Relaxed structures from a DFT study of a Si dangling bond (backed by two Si and one O) near the interface of Al-doped HfO2/SiO2 on Si(001)

They can include metastable forms and reference structures, such as a clean host or a free molecule. Learned potentials proposed many of the starting structures, and made any amorphous part.

A reaction's end (Al4H5Hf30O130Si122, net moment 1 μB), relaxed in r2SCAN:
291
Lattice="10.8885 0 0 0 10.8885 0 1.0586 -0.7859 38.2747" pbc="T T T"
O 2.98 2.787 0.134
Si 9.399 9.187 0.279
Si 1.957 1.544 0.392
Si 9.956 4.237 0.452
Si 1.221 6.494 0.512
Si 7.255 6.911 0.54
Si 6.459 0.76 0.554
Si 4.104 3.842 0.647
Si 4.816 9.924 0.626
Si 0.227 2.598 1.661
Si 0.103 8.122 1.73
Si 8.317 10.765 1.687
Si 5.642 2.575 1.841
Si 2.874 5.42 1.824
Si 8.413 5.353 1.828
Si 5.69 8.113 1.813
Si 2.995 10.836 1.771
Si 9.721 1.257 3.022
Si 1.558 9.456 3.046
Si 1.542 3.968 3.134
Si 7.026 3.976 3.128
Si 4.278 6.767 3.133
Si 4.264 1.284 3.242
Si 9.719 6.752 3.192
Si 7.059 9.42 3.2
Si 0.201 -0.077 4.425
Si 8.399 2.62 4.459
Si 2.897 2.655 4.542
Si 0.204 5.354 4.494
Si 5.648 5.365 4.463
Si 2.905 8.116 4.472
Si 5.662 10.791 4.529
Si 8.375 8.073 4.572
Si 7.03 1.285 5.846
Si 4.293 4.019 5.846
Si 1.573 6.723 5.836
Si 9.761 9.459 5.846
Si 1.534 1.27 5.856
Si 9.727 3.994 5.853
Si 6.988 6.705 5.883
Si 4.271 9.444 5.871
Si 2.91 -0.077 7.226
Si 8.388 -0.078 7.195
Si 5.652 2.646 7.194
Si 11.081 2.639 7.223
Si 8.364 5.346 7.229
Si 2.942 5.377 7.198
Si 0.209 8.079 7.198
Si 5.627 8.076 7.232
Si 4.294 1.292 8.574
Si 9.722 1.269 8.577
Si 1.586 4.011 8.554
Si 6.994 3.988 8.58
Si 4.274 6.713 8.592
Si 9.734 6.731 8.58
Si 1.546 9.432 8.572
Si 7.016 9.462 8.555
Si 5.67 -0.067 9.934
Si 11.068 -0.104 9.934
Si 8.346 2.61 9.922
Si 2.929 2.652 9.935
Si 5.641 5.353 9.94
Si 11.13 5.372 9.921
Si 2.904 8.081 9.925
Si 8.36 8.109 9.931
Si 9.748 3.971 11.204
Si 4.283 9.441 11.242
Si 1.562 1.253 11.259
Si 4.293 3.997 11.321
Si 1.575 6.742 11.332
Si 6.987 6.751 11.274
Si 9.695 9.463 11.34
Si 7.022 1.274 11.352
Si 8.427 5.374 12.51
Si 2.957 -0.082 12.603
Si 11.046 2.579 12.585
Si 5.583 8.094 12.645
Si 5.661 2.649 12.7
Si 2.97 5.391 12.683
Si 11.076 8.11 12.68
Si 8.342 -0.091 12.773
Si 1.537 3.978 13.859
Si 7.064 4.104 13.919
Si 4.302 1.25 14.033
Si 9.698 6.715 13.975
Si 1.597 9.467 13.992
Si 9.732 1.288 14.119
Si 4.305 6.723 14.134
Si 6.904 9.423 14.082
Si 2.73 2.507 15.203
Si 10.894 5.102 15.192
Si 6.247 5.876 15.227
Si 7.893 7.613 15.17
Si 0.588 0.214 15.333
Si 8.594 3.008 15.289
Si 3.041 8.269 15.414
Si 5.27 10.501 15.452
O 9.769 4.054 15.747
O 1.636 1.4 15.752
O 4.151 9.378 15.88
O 0.832 5.588 16.5
H 8.243 7.942 16.572
O 7.822 2.635 16.682
O 6.189 5.395 16.797
O 2.311 7.717 16.782
O 11.17 10.4 16.781
O 5.73 0.235 16.876
H 5.314 2.726 17.277
Si 1.21 6.772 17.515
H 4.727 2.785 17.727
O 9.75 1.402 17.856
O 10.741 7.573 17.867
Si 8.336 2.123 18.127
Si 10.539 0.04 18.162
O 4.067 5.155 18.232
Si 5.619 5.588 18.282
Si 6.026 0.119 18.467
O 7.257 1.127 18.745
O 9.548 9.773 18.695
O 5.722 7.106 18.799
O 6.522 9.514 18.783
O 1.758 6.118 18.891
O 8.288 7.555 18.993
Si 9.767 8.193 18.989
O 8.565 3.28 19.231
O 6.384 4.662 19.35
O 0.719 0.346 19.356
Si 2.991 5.218 19.425
O 4.821 0.537 19.462
Si 6.815 8.093 19.456
O 2.541 3.685 19.796
Si 7.598 4.103 20.229
O 10.447 8.037 20.445
O 3.639 5.891 20.749
O 8.544 5.299 20.821
Si 11.189 0.702 20.882
O 9.561 0.947 20.923
O 6.743 8.13 21.068
O 6.88 0.152 21.311
O 0.985 2.097 21.333
Si 2.303 3.049 21.264
Hf 4.913 0.683 21.439
O 6.933 3.239 21.448
Si 8.345 0.442 21.838
O 3.539 2.192 21.872
O 0.663 10.361 21.875
O 1.907 7.861 22.21
O 3.896 10.13 22.198
O 2.042 4.321 22.252
Si 9.103 5.681 22.279
Hf 10.872 8.54 22.263
Al 7.609 8.484 22.49
O 8.859 9.847 22.501
O 10.652 5.469 22.615
Hf 3.002 6.298 22.551
O 8.942 7.296 22.674
O 8.174 1.352 23.194
O 8.16 4.795 23.292
O 5.449 1.439 23.381
Hf 6.842 2.953 23.426
O 4.215 7.55 23.513
Al 0.853 4.431 23.635
Hf 2.909 9.301 23.641
O 6.952 8.947 24.065
O 5.093 3.774 24.345
O 1.958 5.711 24.335
O 0.79 8.753 24.256
Hf 3.793 2.052 24.456
O 1.953 3.045 24.523
O 2.628 0.299 24.585
O 10.37 3.768 24.641
Hf 8.469 -0.284 24.666
O 10.272 0.531 24.651
Hf 8.753 5.081 25.267
O 6.927 6.16 25.285
Hf 5.582 7.89 25.256
Hf 11.189 2.039 25.413
O 7.519 3.404 25.384
O 3.979 9.243 25.421
O 10.2 6.322 25.774
O 7.538 0.84 25.864
O 4.341 6.317 25.938
O 9.233 9.301 26.021
Hf 5.691 4.703 26.145
Hf 10.981 8.2 26.05
Hf 2.511 5.333 26.211
O 4.314 1.425 26.313
Hf 2.973 -0.203 26.674
O 1.553 1.437 26.851
O 3.863 3.967 26.864
O 1.5 6.864 27.043
O 6.338 8.509 27.038
O 1.42 9.365 27.128
Hf 8.053 2.234 27.189
O 10.058 2.242 27.16
O 0.977 4.316 27.168
O 8.668 4.649 27.347
O 6.248 3.226 27.581
O 6.125 5.847 27.899
O 9.928 7.673 27.87
Hf 10.388 5.674 28.01
Hf 8.64 9.261 28.028
O 3.836 9.069 28.21
O 7.921 0.361 28.332
Hf 4.388 2.418 28.285
O 3.128 0.748 28.542
Hf 0.935 2.618 28.481
Hf 5.597 7.667 28.728
Hf 2.032 8.019 28.691
O 3.581 6.596 28.992
O 10.17 9.98 29.052
O 2.731 3.335 29.17
Hf 7.079 4.699 29.204
O 7.954 2.821 29.426
O 7.598 8.254 29.371
O 5.417 0.939 29.478
O 10.794 4.092 29.476
O 11.634 6.599 29.613
O 5.191 3.888 29.814
O 8.892 5.765 29.775
Hf 3.886 -0.54 29.903
Hf 7.388 1.071 30.084
O 1.869 9.507 30.125
Hf 3.566 5.007 30.208
O 11.687 1.517 30.267
O 6.428 6.31 30.453
O 5.032 8.678 30.475
Hf 10.923 -0.408 30.736
Al 8.06 7.093 30.756
Hf 10.906 5.357 31.046
O 8.899 0.197 31.137
O 1.944 4.846 31.454
O 3.803 -0.048 31.792
O 6.543 0.316 31.833
O 4.015 6.148 31.793
Al 1.195 2.211 31.884
O 9.45 6.627 32.045
O 7.463 8.258 32.014
O 10.082 9.176 32.225
Hf 5.408 7.629 32.262
O 10.85 3.472 32.351
O 0.915 7.074 32.526
O 11.444 0.674 32.619
O 2.727 2.482 32.639
Si 5.129 0.021 32.673
Hf 7.961 10.034 32.75
Si 10.364 7.714 32.899
O 7.253 3.455 33.129
Hf 2.535 6.026 33.244
O 6.252 6.064 33.21
O 5.638 9.485 33.251
O 3.502 8.003 33.353
O 5.093 1.399 33.493
O 4.657 3.94 33.517
O 9.139 1.426 33.595
Si 3.913 2.499 33.713
Si 6.163 4.566 33.739
Si 10.672 0.95 34.026
Si 10.929 3.731 34.02
Si 8.271 2.733 34.198
O 1.037 4.936 34.206
O 10.09 7.991 34.493
O 11.389 2.269 34.641
O 9.393 3.866 34.553
O 7.595 -0.457 34.676
O 3.46 -0.433 34.661
Si 3.193 8.863 34.709
O 10.656 -0.34 34.976
O 3.465 5.863 34.995
O 1.611 8.631 34.982
O 3.484 2.126 35.247
O 6.58 4.585 35.286
O 7.467 2.065 35.419
Si 11.001 9.012 35.428
Si 7.058 0.537 35.839
Si 3.86 0.647 35.842
O 4.03 8.224 35.931
O 5.45 0.476 36.148
Si 3.894 6.645 36.32
Si 6.357 4.95 36.819
O 5.296 6.155 36.952
O 10.842 8.901 37.022
O 2.889 0.248 37.094
O 7.833 0.24 37.23
H 10.358 2.902 37.512
O 7.747 5.415 37.465
O 2.787 6.519 37.477
H 5.607 8.824 37.482
O 5.831 3.627 37.557
O 1.243 4.563 38.238
O 9.375 7.226 38.246

A reaction's end (Al4H5Hf30O130Si122, net moment 1 μB), relaxed in r2SCAN:
291
Lattice="10.8885 0 0 0 10.8885 0 1.0586 -0.7859 38.2747" pbc="T T T"
O 2.973 2.795 0.133
Si 9.393 9.195 0.28
Si 1.95 1.552 0.392
Si 9.948 4.247 0.454
Si 1.214 6.503 0.513
Si 7.247 6.919 0.541
Si 6.452 0.768 0.556
Si 4.097 3.848 0.648
Si 4.807 9.933 0.629
Si 0.219 2.606 1.661
Si 0.096 8.131 1.732
Si 8.31 10.773 1.688
Si 5.635 2.582 1.845
Si 2.867 5.429 1.825
Si 8.405 5.362 1.832
Si 5.682 8.122 1.814
Si 2.987 10.846 1.776
Si 9.712 1.267 3.023
Si 1.532 3.978 3.133
Si 7.017 3.986 3.131
Si 4.27 6.777 3.134
Si 1.549 9.466 3.051
Si 4.255 1.295 3.247
Si 9.711 6.762 3.196
Si 7.051 9.428 3.2
Si 0.191 -0.066 4.427
Si 5.654 -0.089 4.531
Si 8.391 2.629 4.462
Si 2.886 2.669 4.545
Si 0.197 5.362 4.497
Si 5.639 5.376 4.466
Si 2.898 8.126 4.475
Si 8.366 8.084 4.575
Si 7.021 1.294 5.849
Si 4.281 4.033 5.849
Si 1.565 6.732 5.839
Si 9.751 9.47 5.849
Si 1.521 1.284 5.859
Si 9.718 4.004 5.856
Si 6.979 6.716 5.886
Si 4.263 9.454 5.874
Si 2.899 -0.063 7.223
Si 8.379 -0.067 7.2
Si 5.637 2.655 7.192
Si 11.07 2.65 7.232
Si 2.934 5.393 7.207
Si 8.354 5.356 7.231
Si 0.201 8.088 7.199
Si 5.619 8.088 7.239
Si 4.28 1.304 8.576
Si 9.709 1.279 8.588
Si 1.579 4.025 8.56
Si 6.978 3.998 8.576
Si 4.265 6.732 8.607
Si 9.726 6.741 8.581
Si 1.537 9.446 8.568
Si 7.008 9.475 8.563
Si 5.655 -0.052 9.936
Si 11.063 -0.099 9.936
Si 8.32 2.621 9.925
Si 2.918 2.664 9.943
Si 5.633 5.358 9.944
Si 11.124 5.388 9.926
Si 2.897 8.112 9.935
Si 8.355 8.117 9.934
Si 9.734 3.981 11.192
Si 1.553 1.257 11.263
Si 4.286 4.006 11.331
Si 1.569 6.765 11.334
Si 6.982 6.755 11.273
Si 4.272 9.474 11.264
Si 9.693 9.468 11.345
Si 6.989 1.29 11.363
Si 8.431 5.385 12.513
Si 2.954 -0.044 12.64
Si 11.01 2.567 12.567
Si 5.572 8.095 12.64
Si 5.638 2.665 12.737
Si 2.96 5.402 12.681
Si 11.079 8.127 12.7
Si 8.319 -0.088 12.758
Si 1.464 4.011 13.764
Si 7.064 4.121 13.922
Si 9.715 6.706 13.987
Si 1.596 9.5 14.012
Si 4.307 1.254 14.103
Si 9.682 1.293 14.107
Si 4.296 6.733 14.136
Si 6.923 9.396 14.068
Si 10.909 5.077 15.2
Si 6.242 5.886 15.224
Si 7.908 7.603 15.175
Si 0.565 0.281 15.305
Si 8.581 3.021 15.303
Si 3.05 8.289 15.421
Si 5.32 10.474 15.443
O 1.472 1.612 15.598
O 9.771 4.049 15.762
Si 3.016 2.124 15.868
O 4.173 9.383 15.896
H 3.066 3.593 16.05
O 0.87 5.569 16.491
H 8.243 7.959 16.573
O 7.818 2.646 16.7
O 6.182 5.376 16.785
O 2.326 7.718 16.784
O 11.269 10.468 16.781
O 5.8 0.226 16.86
H 3.464 1.498 17.136
Si 1.234 6.757 17.507
O 9.765 1.401 17.84
O 10.757 7.544 17.859
Si 8.354 2.118 18.131
Si 10.575 0.053 18.152
O 4.094 5.09 18.244
Si 5.636 5.559 18.279
Si 6.055 0.109 18.459
O 9.584 9.765 18.637
O 7.283 1.115 18.756
O 5.739 7.076 18.801
O 6.527 9.497 18.783
O 1.792 6.106 18.881
O 8.305 7.556 18.985
Si 9.786 8.191 18.969
O 8.601 3.26 19.247
O 6.417 4.627 19.327
O 0.73 0.354 19.368
O 4.844 0.538 19.444
Si 3.007 5.188 19.425
Si 6.827 8.075 19.452
O 2.524 3.666 19.797
Si 7.623 4.086 20.229
O 10.458 8.055 20.431
O 3.654 5.862 20.75
O 8.555 5.293 20.819
Si 11.189 0.696 20.893
O 9.56 0.929 20.919
O 6.754 8.11 21.064
O 6.88 0.134 21.312
Si 2.297 3.037 21.269
Hf 4.916 0.675 21.426
O 0.973 2.093 21.354
O 6.948 3.229 21.447
Si 8.345 0.429 21.837
O 3.535 2.177 21.867
O 0.669 10.354 21.883
O 1.913 7.849 22.201
O 3.9 10.122 22.186
O 2.049 4.313 22.255
Si 9.111 5.674 22.278
Hf 10.878 8.53 22.257
Hf 3.009 6.287 22.546
Al 7.615 8.474 22.487
O 8.863 9.837 22.502
O 10.661 5.463 22.613
O 8.954 7.29 22.668
O 8.176 1.342 23.191
O 8.166 4.791 23.29
O 5.451 1.434 23.368
Hf 6.846 2.944 23.424
O 4.219 7.542 23.508
Al 0.859 4.423 23.637
Hf 2.914 9.293 23.634
O 6.956 8.936 24.061
O 5.096 3.765 24.342
O 1.966 5.704 24.334
O 0.798 8.743 24.251
Hf 3.794 2.044 24.447
O 1.955 3.036 24.52
O 2.633 0.29 24.578
O 10.274 0.524 24.65
O 10.373 3.762 24.64
Hf 8.473 -0.292 24.664
Hf 8.757 5.075 25.267
O 6.93 6.153 25.283
Hf 5.585 7.884 25.254
Hf 11.191 2.033 25.412
O 7.523 3.396 25.381
O 3.982 9.237 25.416
O 10.204 6.317 25.769
O 7.54 0.832 25.861
O 4.345 6.311 25.936
Hf 10.985 8.194 26.046
O 9.237 9.294 26.019
Hf 5.694 4.696 26.142
Hf 2.516 5.329 26.211
O 4.314 1.421 26.306
Hf 2.976 -0.208 26.669
O 1.554 1.43 26.848
O 3.866 3.964 26.865
O 1.501 6.859 27.042
O 6.341 8.503 27.035
O 1.423 9.36 27.125
Hf 8.056 2.226 27.186
O 10.06 2.237 27.158
O 0.98 4.31 27.165
O 8.671 4.645 27.346
O 6.251 3.219 27.578
O 6.128 5.841 27.897
O 9.929 7.666 27.866
Hf 10.392 5.669 28.008
Hf 8.642 9.255 28.026
O 3.838 9.064 28.207
O 7.924 0.355 28.33
Hf 4.391 2.414 28.282
O 3.131 0.743 28.537
Hf 0.937 2.614 28.478
Hf 5.6 7.661 28.726
Hf 2.034 8.015 28.689
O 3.582 6.59 28.989
O 10.171 9.972 29.052
O 2.733 3.33 29.169
Hf 7.081 4.694 29.203
O 7.957 2.815 29.423
O 7.6 8.249 29.369
O 5.419 0.934 29.474
O 10.798 4.088 29.474
O 11.635 6.597 29.611
O 5.193 3.883 29.812
O 8.894 5.761 29.775
Hf 3.888 -0.543 29.899
Hf 7.39 1.066 30.082
O 1.872 9.503 30.123
Hf 3.568 5.003 30.207
O 11.688 1.512 30.265
O 6.429 6.305 30.451
O 5.033 8.675 30.472
Hf 10.924 -0.413 30.735
Al 8.06 7.089 30.756
Hf 10.907 5.355 31.044
O 8.9 0.192 31.135
O 1.945 4.844 31.451
O 3.805 -0.049 31.788
O 6.545 0.318 31.833
O 4.014 6.148 31.79
Al 1.194 2.209 31.881
O 9.449 6.624 32.044
O 7.463 8.256 32.013
O 10.082 9.173 32.225
O 10.85 3.47 32.348
Hf 5.407 7.629 32.262
O 0.915 7.072 32.525
O 11.443 0.672 32.617
O 2.726 2.48 32.636
Si 5.129 0.022 32.671
Hf 7.96 10.032 32.75
Si 10.363 7.711 32.899
O 7.249 3.457 33.13
Hf 2.535 6.024 33.242
O 6.249 6.064 33.211
O 5.638 9.486 33.249
O 3.501 8.004 33.352
O 5.091 1.4 33.491
O 4.654 3.941 33.515
O 9.136 1.426 33.592
Si 3.911 2.499 33.711
Si 6.159 4.567 33.74
Si 10.669 0.949 34.023
Si 10.928 3.729 34.017
Si 8.269 2.733 34.196
O 1.037 4.933 34.203
O 10.088 7.988 34.493
O 11.387 2.267 34.639
O 9.392 3.866 34.55
O 7.593 -0.457 34.677
O 3.458 -0.431 34.66
Si 3.19 8.865 34.707
O 10.652 -0.341 34.973
O 3.461 5.865 34.995
O 1.608 8.632 34.98
O 3.481 2.127 35.245
O 6.575 4.587 35.288
O 7.465 2.066 35.417
Si 10.998 9.012 35.428
Si 7.055 0.539 35.839
Si 3.856 0.648 35.842
O 4.028 8.226 35.929
O 5.446 0.478 36.146
Si 3.889 6.648 36.321
Si 6.352 4.954 36.82
O 5.29 6.158 36.953
O 10.839 8.904 37.021
O 2.886 0.252 37.095
O 7.827 0.244 37.231
H 10.348 2.914 37.513
O 7.742 5.422 37.465
O 2.781 6.527 37.477
H 5.594 8.836 37.485
O 5.829 3.631 37.56
O 1.234 4.574 38.239
O 9.367 7.234 38.247

A reaction's end (Al4H5Hf30O130Si122, net moment 1 μB), relaxed in r2SCAN:
291
Lattice="10.8885 0 0 0 10.8885 0 1.0586 -0.7859 38.2747" pbc="T T T"
O 2.978 2.787 0.131
Si 9.402 9.182 0.287
Si 1.957 1.544 0.396
Si 9.954 4.242 0.455
Si 1.223 6.494 0.517
Si 7.255 6.911 0.548
Si 6.463 0.758 0.562
Si 4.815 9.927 0.631
Si 4.103 3.838 0.65
Si 0.226 2.602 1.661
Si 0.106 8.123 1.735
Si 8.321 10.766 1.692
Si 5.643 2.576 1.844
Si 2.876 5.421 1.827
Si 8.414 5.357 1.835
Si 5.688 8.115 1.815
Si 2.995 10.841 1.777
Si 9.719 1.266 3.024
Si 1.555 9.464 3.049
Si 1.539 3.974 3.135
Si 7.022 3.984 3.13
Si 4.274 6.774 3.134
Si 4.263 1.291 3.246
Si 9.717 6.759 3.198
Si 7.057 9.425 3.201
Si 0.199 -0.066 4.426
Si 5.661 -0.089 4.53
Si 8.396 2.631 4.459
Si 2.895 2.665 4.543
Si 0.203 5.362 4.497
Si 5.645 5.375 4.464
Si 2.902 8.127 4.472
Si 8.373 8.083 4.575
Si 7.025 1.298 5.846
Si 4.288 4.033 5.846
Si 1.569 6.738 5.836
Si 9.756 9.474 5.846
Si 1.53 1.284 5.857
Si 9.721 4.007 5.853
Si 6.983 6.718 5.883
Si 4.266 9.457 5.87
Si 2.906 -0.061 7.224
Si 8.384 -0.06 7.193
Si 5.647 2.663 7.192
Si 11.077 2.655 7.222
Si 2.938 5.395 7.195
Si 8.359 5.362 7.229
Si 0.205 8.096 7.197
Si 5.622 8.093 7.23
Si 1.578 4.035 8.549
Si 4.287 1.312 8.571
Si 9.716 1.288 8.575
Si 6.987 4.007 8.578
Si 4.267 6.734 8.59
Si 9.727 6.752 8.577
Si 1.539 9.453 8.57
Si 7.009 9.483 8.55
Si 11.063 -0.081 9.932
Si 5.665 -0.044 9.929
Si 8.341 2.632 9.919
Si 2.921 2.68 9.926
Si 5.635 5.376 9.937
Si 11.121 5.395 9.919
Si 2.897 8.103 9.921
Si 8.354 8.133 9.924
Si 1.551 1.29 11.25
Si 9.737 3.997 11.204
Si 4.274 9.468 11.233
Si 7.017 1.298 11.349
Si 4.283 4.023 11.314
Si 1.562 6.769 11.328
Si 6.982 6.777 11.267
Si 9.686 9.488 11.335
Si 8.419 5.404 12.509
Si 2.952 -0.04 12.582
Si 11.034 2.609 12.586
Si 5.579 8.123 12.633
Si 5.658 2.68 12.688
Si 2.957 5.417 12.673
Si 11.062 8.137 12.678
Si 8.339 -0.064 12.773
Si 1.52 4.013 13.859
Si 7.051 4.137 13.914
Si 4.299 1.284 14.015
Si 9.684 6.743 13.982
Si 1.579 9.524 13.962
Si 9.72 1.322 14.125
Si 4.293 6.755 14.111
Si 6.899 9.448 14.076
Si 2.732 2.543 15.18
Si 10.877 5.129 15.204
Si 6.216 5.898 15.226
Si 7.87 7.634 15.175
Si 0.583 0.258 15.338
Si 8.571 3.04 15.293
Si 3.031 8.326 15.352
Si 5.268 10.54 15.435
O 1.641 1.44 15.741
O 9.75 4.081 15.756
O 4.146 9.415 15.845
O 0.812 5.628 16.513
H 8.215 7.969 16.576
O 7.777 2.668 16.674
O 2.263 7.795 16.698
O 6.124 5.398 16.788
O 11.169 10.454 16.792
O 5.716 0.267 16.865
Si 1.176 6.872 17.462
H 3.583 2.498 17.667
O 9.696 1.426 17.834
O 10.695 7.654 17.801
H 3.606 1.898 18.11
Si 8.283 2.142 18.117
Si 10.508 0.085 18.164
O 4.006 5.162 18.23
Si 5.564 5.579 18.28
Si 6.019 0.088 18.451
O 7.204 1.151 18.747
O 6.569 9.491 18.716
O 9.519 9.815 18.697
O 5.715 7.088 18.817
O 1.761 6.333 18.863
O 8.293 7.55 18.991
Si 9.75 8.233 18.968
O 8.528 3.294 19.224
O 6.314 4.617 19.328
O 0.666 0.419 19.369
Si 2.9 5.322 19.39
Si 6.817 8.086 19.443
O 4.8 0.4 19.453
O 2.236 3.873 19.728
Si 7.543 4.1 20.215
O 10.453 8.074 20.415
O 3.585 5.926 20.729
O 8.457 5.319 20.809
Si 11.14 0.759 20.9
O 9.509 0.987 20.962
O 6.741 8.155 21.056
Si 2.249 3.108 21.151
O 6.827 0.188 21.329
Hf 4.84 0.709 21.415
O 0.941 2.147 21.368
O 3.568 2.251 21.413
O 6.906 3.23 21.443
Si 8.291 0.453 21.858
O 0.621 10.405 21.876
Si 9.075 5.672 22.249
O 1.888 7.891 22.208
Hf 10.866 8.575 22.235
O 3.821 10.17 22.219
O 2.102 4.285 22.289
O 10.63 5.408 22.521
Hf 2.979 6.32 22.541
Al 7.597 8.47 22.495
O 8.823 9.854 22.51
O 8.95 7.29 22.654
O 8.105 1.327 23.238
O 8.146 4.794 23.286
O 5.276 1.531 23.414
Hf 6.784 2.947 23.408
O 4.194 7.554 23.521
Al 0.831 4.438 23.58
Hf 2.889 9.336 23.674
O 6.936 8.893 24.081
O 5.126 3.84 24.334
O 1.871 5.769 24.293
O 0.776 8.78 24.256
O 10.375 3.746 24.604
Hf 8.506 -0.302 24.68
O 2.682 0.353 24.672
O 10.281 0.563 24.664
O 1.999 3.172 24.667
Hf 3.839 2.146 24.792
Hf 8.738 5.033 25.254
O 6.922 6.127 25.303
Hf 5.553 7.847 25.251
O 7.513 3.358 25.384
O 3.952 9.201 25.448
Hf 11.203 2.06 25.451
O 10.183 6.268 25.773
O 7.561 0.79 25.894
O 4.295 6.21 25.947
Hf 11.008 8.121 26.033
O 9.271 9.261 26.025
Hf 2.469 5.165 26.097
Hf 5.703 4.683 26.158
O 4.454 1.233 26.485
O 3.852 3.705 26.63
Hf 2.981 -0.268 26.73
O 1.615 1.431 26.852
O 1.52 6.747 27.026
O 6.3 8.45 27.033
O 0.952 4.229 27.149
O 1.426 9.284 27.136
Hf 8.062 2.198 27.2
O 10.076 2.179 27.184
O 8.669 4.593 27.353
O 6.248 3.194 27.6
O 6.108 5.802 27.92
O 9.973 7.627 27.875
Hf 10.405 5.613 28.006
Hf 8.692 9.225 28.034
O 3.832 9.038 28.228
O 7.934 0.312 28.349
Hf 4.426 2.334 28.347
Hf 0.983 2.557 28.506
O 3.073 0.723 28.629
Hf 5.609 7.636 28.741
Hf 2.035 7.929 28.671
O 3.611 6.564 29.023
O 2.771 3.354 29.116
O 10.201 9.956 29.06
Hf 7.095 4.657 29.212
O 7.959 2.773 29.437
O 7.626 8.21 29.359
O 5.415 0.882 29.506
O 10.824 4.039 29.482
O 11.648 6.541 29.613
O 5.213 3.835 29.845
O 8.91 5.716 29.776
Hf 3.849 -0.605 29.94
Hf 7.403 1.019 30.096
O 1.868 9.425 30.142
Hf 3.599 4.978 30.235
O 11.716 1.478 30.296
O 6.447 6.269 30.46
O 5.049 8.643 30.491
Hf 10.945 -0.453 30.756
Al 8.078 7.053 30.756
O 8.918 0.156 31.149
Hf 10.924 5.308 31.05
O 1.967 4.809 31.46
O 3.813 -0.096 31.825
O 6.56 0.277 31.848
O 4.037 6.117 31.819
Al 1.212 2.171 31.913
O 9.465 6.586 32.045
O 7.482 8.226 32.012
O 10.1 9.135 32.233
Hf 5.427 7.602 32.278
O 10.871 3.438 32.367
O 0.927 7.031 32.534
O 11.46 0.633 32.638
O 2.752 2.449 32.643
Si 5.148 -0.015 32.693
Hf 7.978 9.996 32.764
Si 10.377 7.671 32.906
O 7.273 3.435 33.137
O 6.277 6.04 33.22
Hf 2.551 5.997 33.258
O 5.661 9.451 33.272
O 3.513 7.981 33.359
O 5.116 1.372 33.499
O 4.678 3.915 33.523
O 9.153 1.402 33.602
Si 3.937 2.473 33.72
Si 6.183 4.543 33.748
Si 10.68 0.918 34.04
Si 10.948 3.699 34.037
Si 8.287 2.708 34.206
O 1.061 4.899 34.222
O 10.102 7.952 34.499
O 9.412 3.838 34.566
O 3.472 -0.452 34.668
O 7.61 -0.482 34.688
O 11.405 2.234 34.653
Si 3.202 8.844 34.712
O 10.653 -0.374 34.984
O 3.482 5.843 35.006
O 1.62 8.61 34.981
O 3.502 2.106 35.252
O 6.597 4.565 35.295
O 7.476 2.043 35.423
Si 11.009 8.98 35.434
Si 7.069 0.516 35.847
Si 3.871 0.626 35.851
O 4.041 8.209 35.934
O 5.461 0.454 36.155
Si 3.908 6.633 36.329
Si 6.369 4.939 36.826
O 5.311 6.147 36.957
O 10.856 8.878 37.027
O 2.895 0.236 37.1
O 7.845 0.228 37.238
H 10.353 2.91 37.515
O 7.757 5.406 37.472
O 2.798 6.515 37.483
H 5.604 8.831 37.487
O 5.838 3.619 37.562
O 1.241 4.569 38.239
O 9.371 7.229 38.252
